Relaxed crystal structures

La3Pd3Sb4 (I-43d), relaxed in r2SCAN+rVV10:
{"group": "I-43d", "cell": {"a": 9.999}, "sites": [["La", "12a", 0.375, 0, 0.25], ["Pd", "12b", 0.875, 0, 0.25], ["Sb", "16c", 0.0805, 0.0805, 0.0805]]}

Li3La3Sb4 (I-43d), relaxed in r2SCAN+rVV10:
{"group": "I-43d", "cell": {"a": 10.021}, "sites": [["La", "12a", 0.375, 0, 0.25], ["Li", "12b", 0.875, 0, 0.25], ["Sb", "16c", 0.0742, 0.0742, 0.0742]]}

La3Au3Sb4 (I-43d), relaxed in r2SCAN+rVV10:
{"group": "I-43d", "cell": {"a": 10.167}, "sites": [["La", "12a", 0.375, 0, 0.25], ["Au", "12b", 0.875, 0, 0.25], ["Sb", "16c", 0.0847, 0.0847, 0.0847]]}

La3Cu3Sb4 (I-43d), relaxed in r2SCAN+rVV10:
{"group": "I-43d", "cell": {"a": 9.843}, "sites": [["La", "12a", 0.375, 0, 0.25], ["Cu", "12b", 0.875, 0, 0.25], ["Sb", "16c", 0.0784, 0.0784, 0.0784]]}

La3Cu3As4 (I-43d), relaxed in r2SCAN+rVV10:
{"group": "I-43d", "cell": {"a": 9.387}, "sites": [["La", "12a", 0.375, 0, 0.25], ["Cu", "12b", 0.875, 0, 0.25], ["As", "16c", 0.0758, 0.0758, 0.0758]]}

La3Cu3Bi4 (I-43d), relaxed in r2SCAN+rVV10:
{"group": "I-43d", "cell": {"a": 10.023}, "sites": [["La", "12a", 0.375, 0, 0.25], ["Cu", "12b", 0.875, 0, 0.25], ["Bi", "16c", 0.0803, 0.0803, 0.0803]]}

La3Cu3Bi4 (I-43d), relaxed in r2SCANh:
{"group": "I-43d", "cell": {"a": 10.074}, "sites": [["La", "12a", 0.375, 0, 0.25], ["Cu", "12b", 0.875, 0, 0.25], ["Bi", "16c", 0.0794, 0.0794, 0.0794]]}

La3Ag3Sb4 (I-43d), relaxed in r2SCAN+rVV10:
{"group": "I-43d", "cell": {"a": 10.183}, "sites": [["La", "12a", 0.375, 0, 0.25], ["Ag", "12b", 0.875, 0, 0.25], ["Sb", "16c", 0.0824, 0.0824, 0.0824]]}

La3Cu3Sb4 (R-3m), relaxed in r2SCAN+rVV10:
{"group": "R-3m", "cell": {"a": 4.446, "c": 45.112}, "sites": [["La", "3a", 0, 0, 0], ["La", "6c", 0, 0, 0.4199], ["Sb", "6c", 0, 0, 0.29], ["Sb", "6c", 0, 0, 0.1295], ["Cu", "6c", 0, 0, 0.1892], ["Cu", "3b", 0, 0, 0.5]]}
